Relaxed structures from a DFT study of these cases, among others:
- the reaction ScI2* + F* + HI(g) → ScI3* + HF(g) at a top Sc atom (originally bonded to 5 F) on ScF3(100) at its fivefold site
- the reaction ScI3* → Sc vacancy + ScI3(g) at a top Sc atom (originally bonded to 5 F) on ScF3(100) at its fivefold site
- the reaction Sc* + 3 F* → Sc vacancy + ScF3(g) at a top Sc atom (originally bonded to 5 F) on ScF3(100) at its fivefold site
- the reaction Sc* + 3 F* + 3 HI(g) → Sc vacancy + ScI3(g) + 3 HF(g) at a top Sc atom (originally bonded to 5 F) on ScF3(100) at its fivefold site
- the etch reaction ScF3(s) + 3 HI(g) → ScI3(g) + 3 HF(g) of bulk ScF3 (Pm-3m)
- the reaction ScI2* + F* + SiI4(g) → ScI3* + SiFI3(g) at a top Sc atom (originally bonded to 5 F) on ScF3(100) at its fivefold site
- the reaction Sc* + 3 F* + 3 SiI4(g) → Sc vacancy + ScI3(g) + 3 SiFI3(g) at a top Sc atom (originally bonded to 5 F) on ScF3(100) at its fivefold site
- a top Sc atom (originally bonded to 5 F) carrying 2 I (the surface has 2 F fewer) on ScF3(100) at its fivefold site

They can include metastable forms and reference structures, such as a clean host or a free molecule. Learned potentials proposed many of the starting structures, and made any amorphous part.

A slab (F88I2Sc30), relaxed in r2SCAN+rVV10 with the first 35 atoms held:
120
Lattice="12.7155 0 0 0 12.7155 0 0 0 32.5" pbc="T T F"
F 8.837 1.39 6.002
F 1.21 3.934 6.002
F 6.298 6.477 6
F 11.379 9.02 6.001
F 3.749 11.561 6.002
Sc 8.912 1.263 7.825
Sc 1.282 3.806 7.824
Sc 6.368 6.349 7.822
Sc 11.455 8.892 7.823
Sc 3.825 11.435 7.824
F 10.866 0.598 7.906
F 0.639 1.844 7.917
F 3.237 3.141 7.907
F 5.725 4.387 7.915
F 8.323 5.684 7.906
F 10.812 6.931 7.918
F 0.694 8.227 7.903
F 3.183 9.474 7.919
F 5.78 10.771 7.904
F 8.268 12.017 7.918
F 4.487 0.663 8.087
F 6.963 1.904 8.101
F 9.573 3.205 8.089
F 12.049 4.447 8.099
F 1.943 5.748 8.091
F 4.419 6.989 8.096
F 7.029 8.292 8.088
F 9.506 9.533 8.1
F 12.117 10.835 8.087
F 1.877 12.076 8.102
Sc 0.005 0.001 8.293
Sc 5.091 2.544 8.293
Sc 10.177 5.087 8.293
Sc 2.548 7.63 8.292
Sc 7.634 10.173 8.293
F 8.942 1.137 10.019
F 1.301 3.701 9.975
F 6.422 6.177 9.967
F 11.504 8.788 9.983
F 3.902 11.318 9.972
F 12.659 0.213 10.197
F 5.067 2.689 10.208
F 10.104 5.207 10.208
F 2.474 7.765 10.207
F 7.569 10.378 10.2
F 7.027 8.26 11.793
F 12.147 10.815 11.826
F 9.579 3.178 11.918
Sc 1.279 3.798 11.928
Sc 6.371 6.36 11.913
Sc 3.822 11.441 11.923
F 4.498 0.629 12.001
Sc 8.917 1.266 11.997
F 1.949 5.705 12.002
F 4.468 7.015 11.987
Sc 11.463 8.91 11.957
F 9.536 9.557 12.044
F 1.932 12.119 11.962
F 7.002 1.924 12.083
F 3.172 3.143 12.116
F 12.095 4.492 12.079
F 10.773 7.003 12.113
F 10.803 0.579 12.227
F 0.608 1.918 12.224
F 5.715 4.475 12.245
F 8.261 5.709 12.235
F 0.628 8.209 12.225
F 3.161 9.548 12.203
Sc 7.627 10.15 12.22
F 5.714 10.781 12.206
Sc 0.01 12.695 12.248
Sc 5.095 2.546 12.264
Sc 10.175 5.077 12.251
Sc 2.553 7.617 12.265
F 8.242 12.071 12.267
F 1.31 3.9 14.002
F 6.351 6.626 13.993
F 11.51 9.355 13.958
F 3.753 11.583 13.997
F 8.935 1.527 14.051
F 7.443 9.596 14.131
F 5.009 2.489 14.218
F 10.109 4.693 14.222
F 2.675 7.48 14.214
F 0.138 12.5 14.194
F 10.958 7.028 14.763
F 8.179 11.853 15.112
Sc 11.43 8.736 15.842
F 10.717 0.378 15.884
Sc 8.791 0.882 15.919
Sc 1.289 3.76 15.912
Sc 6.414 6.404 15.898
Sc 3.788 11.436 15.908
F 6.945 1.633 16.014
Sc 10.392 5.575 16.025
F 8.403 6.06 16.029
F 0.611 8.124 16.015
F 9.491 9.352 16.028
F 0.551 1.924 16.078
F 5.916 4.493 16.062
F 12.219 4.696 16.148
F 3.222 9.54 16.102
Sc 7.637 10.142 16.066
F 5.693 10.775 16.122
F 3.139 3.108 16.211
F 4.41 0.56 16.322
Sc 5.133 2.52 16.338
F 2.021 5.583 16.29
F 4.553 6.94 16.265
Sc 2.565 7.574 16.345
F 12.051 10.593 16.345
F 1.931 11.996 16.291
Sc 12.653 12.588 16.32
F 6.934 8.275 16.521
F 10.871 7.181 17.159
I 9.542 3.222 17.574
F 12.57 0.121 18.129
F 5.234 2.704 18.154
F 2.514 7.723 18.169
I 8.338 11.82 18.297

A slab (F88I2Sc30), relaxed in r2SCAN+rVV10 with the first 35 atoms held:
120
Lattice="12.7155 0 0 0 12.7155 0 0 0 32.5" pbc="T T F"
F 8.837 1.39 6.002
F 1.21 3.934 6.002
F 6.298 6.477 6
F 11.379 9.02 6.001
F 3.749 11.561 6.002
Sc 8.912 1.263 7.825
Sc 1.282 3.806 7.824
Sc 6.368 6.349 7.822
Sc 11.455 8.892 7.823
Sc 3.825 11.435 7.824
F 10.866 0.598 7.906
F 0.639 1.844 7.917
F 3.237 3.141 7.907
F 5.725 4.387 7.915
F 8.323 5.684 7.906
F 10.812 6.931 7.918
F 0.694 8.227 7.903
F 3.183 9.474 7.919
F 5.78 10.771 7.904
F 8.268 12.017 7.918
F 4.487 0.663 8.087
F 6.963 1.904 8.101
F 9.573 3.205 8.089
F 12.049 4.447 8.099
F 1.943 5.748 8.091
F 4.419 6.989 8.096
F 7.029 8.292 8.088
F 9.506 9.533 8.1
F 12.117 10.835 8.087
F 1.877 12.076 8.102
Sc 0.005 0.001 8.293
Sc 5.091 2.544 8.293
Sc 10.177 5.087 8.293
Sc 2.548 7.63 8.292
Sc 7.634 10.173 8.293
F 8.991 1.261 10.021
F 1.322 3.722 9.974
F 6.447 6.312 9.988
F 11.521 8.9 9.966
F 3.916 11.352 9.979
F 12.627 0.091 10.212
F 4.995 2.535 10.2
F 10.055 5.085 10.208
F 2.486 7.744 10.207
F 7.541 10.227 10.211
Sc 1.289 3.813 11.929
F 5.793 4.406 11.907
F 10.881 6.977 11.884
Sc 11.454 8.897 11.92
Sc 3.828 11.449 11.932
Sc 8.919 1.265 12.003
F 12.065 4.389 12.039
F 1.862 5.748 12.039
Sc 6.366 6.342 11.964
F 1.898 12.031 11.96
F 8.335 12.051 11.976
F 4.427 0.653 12.101
F 6.992 1.867 12.094
F 3.199 3.239 12.145
F 4.442 6.971 12.052
F 6.969 8.285 12.068
F 9.521 9.477 12.089
F 12.026 10.824 12.131
F 10.852 0.704 12.231
F 0.709 1.893 12.168
F 9.508 3.212 12.222
Sc 10.192 5.111 12.238
F 8.305 5.793 12.242
F 0.655 8.332 12.163
F 3.236 9.534 12.168
F 5.737 10.843 12.238
Sc 0.019 0 12.273
Sc 5.103 2.559 12.26
Sc 2.552 7.638 12.268
Sc 7.639 10.185 12.258
F 1.258 3.883 14.009
F 6.17 5.971 13.971
F 11.364 8.748 14.008
F 3.705 11.539 14.004
F 8.801 1.062 14.059
F 5.072 2.666 14.213
F 10.496 5.604 14.154
F 2.516 7.598 14.224
F 7.805 10.537 14.231
F 0.179 12.621 14.226
F 6.906 8.23 14.768
F 9.645 3.402 15.126
F 10.885 0.868 15.927
Sc 9.047 1.653 15.932
Sc 1.316 3.84 15.926
Sc 6.394 6.534 15.854
Sc 11.404 8.856 15.922
Sc 3.819 11.518 15.914
F 7.132 2.183 15.991
F 8.335 5.889 16.005
Sc 7.444 9.69 16.035
F 4.58 0.62 16.142
Sc 10.197 5.108 16.086
F 4.515 7.15 16.117
F 9.424 9.199 16.103
F 5.61 10.572 16.097
F 0.702 1.977 16.236
F 3.184 3.25 16.211
F 12.139 4.493 16.196
F 0.56 8.291 16.168
F 3.09 9.671 16.168
F 11.926 10.752 16.158
Sc 12.7 0.017 16.342
Sc 5.181 2.675 16.347
F 5.785 4.67 16.344
F 1.909 5.708 16.252
F 1.984 12.148 16.325
Sc 2.55 7.687 16.356
F 10.884 6.983 16.534
F 6.962 8.087 17.168
I 8.281 12.039 17.592
F 5.193 2.491 18.165
F 2.545 7.706 18.188
F 12.536 12.676 18.161
I 9.594 3.395 18.317

A slab (F88I2Sc30), relaxed in r2SCAN+rVV10 with the first 35 atoms held:
120
Lattice="12.7155 0 0 0 12.7155 0 0 0 32.5" pbc="T T F"
F 8.837 1.39 6.002
F 1.21 3.934 6.002
F 6.298 6.477 6
F 11.379 9.02 6.001
F 3.749 11.561 6.002
Sc 8.912 1.263 7.825
Sc 1.282 3.806 7.824
Sc 6.368 6.349 7.822
Sc 11.455 8.892 7.823
Sc 3.825 11.435 7.824
F 10.866 0.598 7.906
F 0.639 1.844 7.917
F 3.237 3.141 7.907
F 5.725 4.387 7.915
F 8.323 5.684 7.906
F 10.812 6.931 7.918
F 0.694 8.227 7.903
F 3.183 9.474 7.919
F 5.78 10.771 7.904
F 8.268 12.017 7.918
F 4.487 0.663 8.087
F 6.963 1.904 8.101
F 9.573 3.205 8.089
F 12.049 4.447 8.099
F 1.943 5.748 8.091
F 4.419 6.989 8.096
F 7.029 8.292 8.088
F 9.506 9.533 8.1
F 12.117 10.835 8.087
F 1.877 12.076 8.102
Sc 0.005 0.001 8.293
Sc 5.091 2.544 8.293
Sc 10.177 5.087 8.293
Sc 2.548 7.63 8.292
Sc 7.634 10.173 8.293
F 8.981 1.178 9.989
F 1.339 3.712 9.977
F 6.422 6.216 9.981
F 11.536 8.846 9.98
F 3.896 11.329 9.979
F 12.646 0.084 10.213
F 4.999 2.71 10.204
F 10.063 5.168 10.203
F 2.479 7.751 10.212
F 7.556 10.317 10.199
Sc 1.283 3.807 11.933
Sc 6.374 6.359 11.935
F 6.995 8.273 11.89
Sc 11.456 8.889 11.937
Sc 3.825 11.446 11.933
F 4.443 0.651 12.007
Sc 8.904 1.263 11.974
F 6.978 1.905 11.951
F 12.075 4.428 12.004
F 1.897 5.731 12.037
F 4.453 6.976 12.027
F 10.839 6.982 12.008
F 9.538 9.521 12.026
F 1.906 12.053 11.997
F 9.544 3.197 12.078
F 12.071 10.799 12.119
F 10.824 0.645 12.205
F 0.67 1.899 12.172
F 3.185 3.204 12.195
F 5.75 4.468 12.242
Sc 10.185 5.088 12.242
F 8.274 5.735 12.23
F 0.648 8.284 12.221
F 3.211 9.536 12.197
Sc 7.634 10.16 12.235
F 5.729 10.819 12.215
F 8.286 12.048 12.161
Sc 5.1 2.549 12.264
Sc 2.556 7.628 12.276
Sc 0.007 12.709 12.282
F 8.76 1.335 13.964
F 1.186 3.898 14.008
F 6.372 6.627 14.016
F 11.313 8.782 14.026
F 3.772 11.576 14.008
F 5.106 2.475 14.215
F 10.365 5.344 14.201
F 2.621 7.535 14.234
F 7.599 9.809 14.188
F 0.129 12.616 14.232
F 8.322 12.04 15.337
F 9.616 3.159 15.38
Sc 1.281 3.789 15.923
Sc 6.415 6.48 15.932
Sc 11.417 8.78 15.946
Sc 3.831 11.485 15.925
F 10.795 0.609 16.038
Sc 8.91 1.259 15.96
F 7.043 1.921 16.145
F 3.155 3.188 16.107
F 5.8 4.59 16.091
F 8.295 5.799 16.14
F 0.585 8.19 16.112
F 3.221 9.591 16.145
F 5.724 10.81 16.135
F 0.656 1.923 16.2
Sc 10.144 4.908 16.192
Sc 7.706 10.331 16.166
F 12.052 10.651 16.205
F 4.476 0.611 16.285
Sc 5.138 2.603 16.35
F 12.125 4.445 16.276
F 1.926 5.648 16.272
F 4.547 7.037 16.283
F 9.548 9.452 16.251
F 1.972 12.047 16.286
Sc 2.564 7.626 16.37
Sc 12.696 12.653 16.368
F 10.805 6.916 16.453
F 7.034 8.337 16.459
F 5.073 2.749 18.169
F 2.492 7.726 18.195
F 12.637 12.662 18.192
I 8.214 11.994 18.42
I 9.506 3.329 18.46

A slab (F88I2Sc30), relaxed in r2SCAN+rVV10 with the first 35 atoms held:
120
Lattice="12.7155 0 0 0 12.7155 0 0 0 32.5" pbc="T T F"
F 8.837 1.39 6.002
F 1.21 3.934 6.002
F 6.298 6.477 6
F 11.379 9.02 6.001
F 3.749 11.561 6.002
Sc 8.912 1.263 7.825
Sc 1.282 3.806 7.824
Sc 6.368 6.349 7.822
Sc 11.455 8.892 7.823
Sc 3.825 11.435 7.824
F 10.866 0.598 7.906
F 0.639 1.844 7.917
F 3.237 3.141 7.907
F 5.725 4.387 7.915
F 8.323 5.684 7.906
F 10.812 6.931 7.918
F 0.694 8.227 7.903
F 3.183 9.474 7.919
F 5.78 10.771 7.904
F 8.268 12.017 7.918
F 4.487 0.663 8.087
F 6.963 1.904 8.101
F 9.573 3.205 8.089
F 12.049 4.447 8.099
F 1.943 5.748 8.091
F 4.419 6.989 8.096
F 7.029 8.292 8.088
F 9.506 9.533 8.1
F 12.117 10.835 8.087
F 1.877 12.076 8.102
Sc 0.005 0.001 8.293
Sc 5.091 2.544 8.293
Sc 10.177 5.087 8.293
Sc 2.548 7.63 8.292
Sc 7.634 10.173 8.293
F 8.974 1.126 10.029
F 1.33 3.698 9.985
F 6.44 6.202 9.963
F 11.524 8.783 9.967
F 3.918 11.318 9.975
F 12.607 0.247 10.189
F 5.021 2.679 10.207
F 10.095 5.197 10.206
F 2.452 7.752 10.208
F 7.542 10.371 10.203
F 12.148 10.82 11.808
F 9.598 3.171 11.929
Sc 1.288 3.795 11.939
Sc 6.367 6.358 11.911
F 7.02 8.262 11.892
Sc 11.451 8.908 11.935
Sc 3.819 11.439 11.927
F 1.924 12.122 11.86
F 4.492 0.627 12.029
Sc 8.921 1.267 12.008
F 7.008 1.924 11.997
F 1.949 5.698 12.044
F 4.457 7.01 11.956
F 9.531 9.559 11.968
F 12.106 4.493 12.053
F 10.765 7.003 12.092
F 0.612 1.909 12.21
F 3.181 3.141 12.187
F 5.715 4.466 12.213
Sc 10.181 5.076 12.243
F 8.261 5.698 12.241
F 0.62 8.212 12.234
F 3.153 9.548 12.196
F 5.701 10.787 12.233
Sc 0.016 12.694 12.205
F 10.812 0.575 12.286
Sc 5.111 2.538 12.264
Sc 2.548 7.619 12.266
Sc 7.629 10.163 12.253
F 8.253 12.086 12.312
F 11.446 9.38 13.917
F 1.264 3.832 14.025
F 6.288 6.569 13.973
F 3.62 11.599 14.005
F 8.816 1.565 14.066
F 5.168 2.447 14.222
F 10.17 4.68 14.208
F 2.678 7.497 14.215
F 7.578 9.859 14.184
F 0.346 12.475 14.16
F 11.058 7.04 14.724
F 10.956 0.769 15.307
Sc 11.44 8.756 15.802
F 8.41 11.973 15.772
Sc 1.342 3.757 15.935
F 8.449 6.118 15.862
Sc 6.43 6.372 15.874
Sc 3.763 11.457 15.918
Sc 9.051 1.093 15.976
Sc 10.436 5.611 15.991
F 0.627 8.149 16.03
F 3.211 3.124 16.127
F 5.99 4.445 16.088
F 12.232 4.635 16.148
F 9.559 9.381 16.118
F 3.177 9.57 16.126
F 12.177 10.655 16.123
F 5.648 10.825 16.055
Sc 12.618 12.634 16.131
F 7.105 1.634 16.21
F 4.545 6.881 16.239
F 4.419 0.577 16.291
F 0.625 1.889 16.275
Sc 5.232 2.489 16.343
F 2.012 5.584 16.291
Sc 2.582 7.582 16.346
Sc 7.631 10.129 16.293
F 6.897 8.214 16.438
F 1.879 12.081 16.437
F 10.913 7.197 17.125
I 9.418 3.503 17.665
F 7.64 10.491 18.086
F 5.166 2.679 18.16
F 2.533 7.706 18.172
I 10.785 12.654 18.342

A slab (F87I3Sc30), relaxed in r2SCAN+rVV10 with the first 35 atoms held:
120
Lattice="12.7155 0 0 0 12.7155 0 0 0 32.5" pbc="T T F"
F 8.837 1.39 6.002
F 1.21 3.934 6.002
F 6.298 6.477 6
F 11.379 9.02 6.001
F 3.749 11.561 6.002
Sc 8.912 1.263 7.825
Sc 1.282 3.806 7.824
Sc 6.368 6.349 7.822
Sc 11.455 8.892 7.823
Sc 3.825 11.435 7.824
F 10.866 0.598 7.906
F 0.639 1.844 7.917
F 3.237 3.141 7.907
F 5.725 4.387 7.915
F 8.323 5.684 7.906
F 10.812 6.931 7.918
F 0.694 8.227 7.903
F 3.183 9.474 7.919
F 5.78 10.771 7.904
F 8.268 12.017 7.918
F 4.487 0.663 8.087
F 6.963 1.904 8.101
F 9.573 3.205 8.089
F 12.049 4.447 8.099
F 1.943 5.748 8.091
F 4.419 6.989 8.096
F 7.029 8.292 8.088
F 9.506 9.533 8.1
F 12.117 10.835 8.087
F 1.877 12.076 8.102
Sc 0.005 0.001 8.293
Sc 5.091 2.544 8.293
Sc 10.177 5.087 8.293
Sc 2.548 7.63 8.292
Sc 7.634 10.173 8.293
F 9.032 1.192 10.003
F 1.276 3.728 9.986
F 6.454 6.298 9.973
F 11.512 8.797 9.973
F 3.911 11.368 9.992
F 12.588 0.22 10.204
F 4.96 2.542 10.186
F 10.154 5.129 10.221
F 2.476 7.729 10.207
F 7.534 10.277 10.21
F 12.149 10.834 11.843
Sc 8.889 1.278 11.938
F 7.009 2.004 11.896
Sc 1.281 3.806 11.942
F 5.646 4.46 11.926
Sc 6.373 6.351 11.949
Sc 11.462 8.91 11.946
Sc 3.82 11.45 11.948
F 3.138 3.063 12.044
F 4.491 7.087 12.009
F 7.08 8.256 12.049
F 9.548 9.59 12.02
F 8.202 12.125 12.03
F 1.929 12.184 11.96
F 4.557 0.61 12.139
F 9.615 3.142 12.05
F 12.124 4.537 12.143
F 1.997 5.69 12.07
F 10.731 7.022 12.119
Sc 12.703 -0.001 12.238
F 0.527 1.94 12.205
Sc 5.081 2.565 12.218
F 8.275 5.668 12.177
F 0.62 8.184 12.192
F 3.101 9.58 12.152
F 5.696 10.73 12.243
Sc 10.186 5.085 12.283
Sc 2.562 7.63 12.268
Sc 7.64 10.182 12.261
F 10.748 0.58 12.379
F 11.53 9.33 13.934
F 1.435 3.766 14.03
F 6.265 6.057 13.96
F 3.735 11.508 14.034
F 4.929 2.781 14.165
F 10.149 4.696 14.245
F 2.692 7.581 14.212
F 7.882 10.58 14.201
F 0.268 12.519 14.205
F 11.234 6.945 14.767
F 6.926 8.339 14.785
I 7.862 1.5 14.995
Sc 6.557 6.611 15.844
Sc 11.538 8.676 15.809
F 10.907 0.399 15.89
Sc 1.402 3.773 15.944
F 8.537 6.131 15.938
Sc 3.945 11.497 15.94
F 9.555 9.101 15.951
Sc 7.645 9.774 16.044
F 4.554 0.672 16.091
F 12.332 4.635 16.11
Sc 10.482 5.556 16.059
F 0.731 8.178 16.058
F 0.709 1.872 16.206
Sc 5.248 2.71 16.234
F 5.965 4.65 16.231
F 2.129 5.609 16.2
F 4.666 7.111 16.186
F 3.291 9.629 16.189
F 12.186 10.608 16.217
F 5.811 10.75 16.21
Sc 0.065 12.566 16.229
Sc 2.687 7.627 16.346
F 3.258 3.169 16.425
F 2.062 12.075 16.425
F 8.584 11.387 16.867
F 11.007 7.167 17.159
F 7.112 8.173 17.169
Sc 9.375 0.499 17.352
F 5.83 2.345 17.917
I 9.765 3.497 17.924
F 2.609 7.646 18.176
F 8.311 0.57 18.821
I 11.816 12.632 18.935

A slab (F87I3Sc30), relaxed in r2SCAN+rVV10 with the first 35 atoms held:
120
Lattice="12.7155 0 0 0 12.7155 0 0 0 32.5" pbc="T T F"
F 8.837 1.39 6.002
F 1.21 3.934 6.002
F 6.298 6.477 6
F 11.379 9.02 6.001
F 3.749 11.561 6.002
Sc 8.912 1.263 7.825
Sc 1.282 3.806 7.824
Sc 6.368 6.349 7.822
Sc 11.455 8.892 7.823
Sc 3.825 11.435 7.824
F 10.866 0.598 7.906
F 0.639 1.844 7.917
F 3.237 3.141 7.907
F 5.725 4.387 7.915
F 8.323 5.684 7.906
F 10.812 6.931 7.918
F 0.694 8.227 7.903
F 3.183 9.474 7.919
F 5.78 10.771 7.904
F 8.268 12.017 7.918
F 4.487 0.663 8.087
F 6.963 1.904 8.101
F 9.573 3.205 8.089
F 12.049 4.447 8.099
F 1.943 5.748 8.091
F 4.419 6.989 8.096
F 7.029 8.292 8.088
F 9.506 9.533 8.1
F 12.117 10.835 8.087
F 1.877 12.076 8.102
Sc 0.005 0.001 8.293
Sc 5.091 2.544 8.293
Sc 10.177 5.087 8.293
Sc 2.548 7.63 8.292
Sc 7.634 10.173 8.293
F 8.882 1.202 9.94
F 1.319 3.696 10
F 6.42 6.299 9.992
F 11.489 8.803 9.985
F 3.887 11.365 10.01
F 0.129 0.22 10.181
F 5.053 2.529 10.223
F 10.133 5.21 10.207
F 2.462 7.737 10.212
F 7.511 10.274 10.211
F 10.815 0.509 11.815
F 12.198 10.806 11.822
Sc 8.932 1.267 11.874
F 9.598 3.174 11.89
Sc 1.282 3.797 11.956
F 5.66 4.44 11.985
Sc 6.351 6.349 11.971
F 4.461 7.079 12.04
Sc 11.442 8.914 11.958
F 9.529 9.6 12.031
Sc 3.817 11.445 11.968
F 8.195 12.128 12.045
F 1.939 12.178 12.036
F 4.552 0.606 12.139
F 12.103 4.515 12.082
F 1.979 5.687 12.066
F 10.738 7.022 12.122
F 7.066 8.255 12.083
F 7.067 1.961 12.196
F 3.163 3.086 12.208
F 8.255 5.683 12.186
F 0.592 8.184 12.211
F 3.092 9.576 12.187
Sc 0.006 12.7 12.181
F 0.543 1.927 12.255
Sc 5.117 2.544 12.311
Sc 10.169 5.089 12.256
Sc 2.534 7.63 12.278
Sc 7.621 10.189 12.258
F 5.675 10.728 12.256
F 1.223 3.844 14.037
F 6.193 6.069 13.989
F 11.448 9.406 13.954
F 3.63 11.568 14.069
F 10.072 4.752 14.226
F 2.558 7.586 14.232
F 7.74 10.579 14.206
F 0.049 12.511 14.193
F 5.188 2.583 14.285
I 9.85 1.338 14.681
F 10.95 7.072 14.775
F 6.646 8.397 14.824
Sc 11.308 8.769 15.834
Sc 1.242 3.81 15.947
F 8.369 6.201 15.921
Sc 6.367 6.626 15.882
F 9.338 9.274 16.042
Sc 3.633 11.551 15.985
F 3.1 3.162 16.138
F 12.14 4.681 16.139
Sc 10.309 5.622 16.056
F 0.507 8.261 16.065
Sc 7.367 9.837 16.052
Sc 12.393 12.699 16.144
F 4.46 7.12 16.218
F 2.985 9.688 16.221
F 5.495 10.752 16.211
F 4.334 0.654 16.29
F 0.417 1.928 16.259
F 5.874 4.643 16.29
F 1.92 5.647 16.256
F 11.879 10.75 16.284
Sc 5.17 2.661 16.435
Sc 2.472 7.662 16.362
F 1.669 12.161 16.41
F 6.981 1.634 16.626
F 8.101 11.64 16.744
F 10.822 7.236 17.167
F 6.927 8.212 17.188
Sc 8.684 0.777 17.334
F 10.836 0.298 17.364
I 9.478 3.651 18.005
F 4.865 2.745 18.229
F 2.388 7.712 18.189
I 8.142 0.303 19.911

A slab (F87I3Sc30), relaxed in r2SCAN+rVV10 with the first 35 atoms held:
120
Lattice="12.7155 0 0 0 12.7155 0 0 0 32.5" pbc="T T F"
F 8.837 1.39 6.002
F 1.21 3.934 6.002
F 6.298 6.477 6
F 11.379 9.02 6.001
F 3.749 11.561 6.002
Sc 8.912 1.263 7.825
Sc 1.282 3.806 7.824
Sc 6.368 6.349 7.822
Sc 11.455 8.892 7.823
Sc 3.825 11.435 7.824
F 10.866 0.598 7.906
F 0.639 1.844 7.917
F 3.237 3.141 7.907
F 5.725 4.387 7.915
F 8.323 5.684 7.906
F 10.812 6.931 7.918
F 0.694 8.227 7.903
F 3.183 9.474 7.919
F 5.78 10.771 7.904
F 8.268 12.017 7.918
F 4.487 0.663 8.087
F 6.963 1.904 8.101
F 9.573 3.205 8.089
F 12.049 4.447 8.099
F 1.943 5.748 8.091
F 4.419 6.989 8.096
F 7.029 8.292 8.088
F 9.506 9.533 8.1
F 12.117 10.835 8.087
F 1.877 12.076 8.102
Sc 0.005 0.001 8.293
Sc 5.091 2.544 8.293
Sc 10.177 5.087 8.293
Sc 2.548 7.63 8.292
Sc 7.634 10.173 8.293
F 8.83 1.118 9.957
F 1.289 3.663 9.994
F 6.415 6.238 9.972
F 11.497 8.765 9.988
F 3.881 11.35 10.045
F 0.133 0.248 10.173
F 5.096 2.643 10.222
F 10.133 5.266 10.2
F 2.449 7.736 10.207
F 7.571 10.389 10.207
F 10.809 0.513 11.771
F 9.487 3.207 11.786
F 12.127 10.803 11.786
Sc 8.928 1.254 11.887
Sc 1.262 3.776 11.948
Sc 6.346 6.367 11.925
F 6.974 8.29 11.916
F 1.873 5.688 11.988
F 4.428 6.959 12.001
Sc 11.445 8.901 11.961
F 9.519 9.532 11.984
F 1.893 12.086 12.012
F 4.486 0.644 12.079
F 12.046 4.411 12.097
Sc 3.812 11.431 12.062
F 7.044 1.889 12.199
F 3.174 3.154 12.173
F 5.746 4.459 12.183
Sc 10.148 5.083 12.234
F 8.255 5.754 12.178
F 10.818 6.98 12.158
F 0.613 8.24 12.246
F 3.186 9.498 12.213
Sc 7.63 10.174 12.238
Sc 0.001 12.675 12.158
F 0.585 1.887 12.285
Sc 5.106 2.537 12.295
Sc 2.524 7.601 12.269
F 5.739 10.816 12.26
F 8.29 12.099 12.334
F 1.227 3.854 14.032
F 6.325 6.56 14.016
F 11.424 9.394 13.97
F 3.638 11.559 14.058
F 5.158 2.597 14.249
F 9.992 4.86 14.219
F 2.57 7.343 14.201
F 7.656 9.823 14.198
F 12.688 12.426 14.159
I 10.136 1.765 14.556
F 10.675 7.155 14.83
F 8.366 11.991 15.671
Sc 1.219 3.784 15.943
Sc 6.317 6.412 15.934
Sc 11.314 8.782 15.864
F 3.029 9.522 15.915
F 5.678 10.81 15.932
F 0.481 8.162 15.982
F 4.351 0.662 16.12
F 12.08 4.652 16.115
Sc 10.291 5.62 16.086
F 8.304 6.037 16.142
Sc 12.477 12.654 16.109
F 3.07 3.138 16.165
F 5.862 4.506 16.157
Sc 7.536 10.2 16.175
Sc 3.682 11.445 16.18
F 0.422 1.912 16.275
F 1.869 5.599 16.308
F 4.454 6.954 16.258
Sc 2.463 7.629 16.315
F 9.439 9.436 16.278
F 11.942 10.714 16.309
F 7.035 1.653 16.414
Sc 5.1 2.506 16.374
F 1.637 12.138 16.35
F 6.867 8.295 16.488
Sc 8.778 0.824 16.895
F 10.792 0.262 17.206
F 10.87 7.181 17.205
F 3.833 11.289 18
I 9.487 3.466 18.072
F 2.363 7.72 18.139
F 5.027 2.715 18.189
I 7.785 11.607 18.773
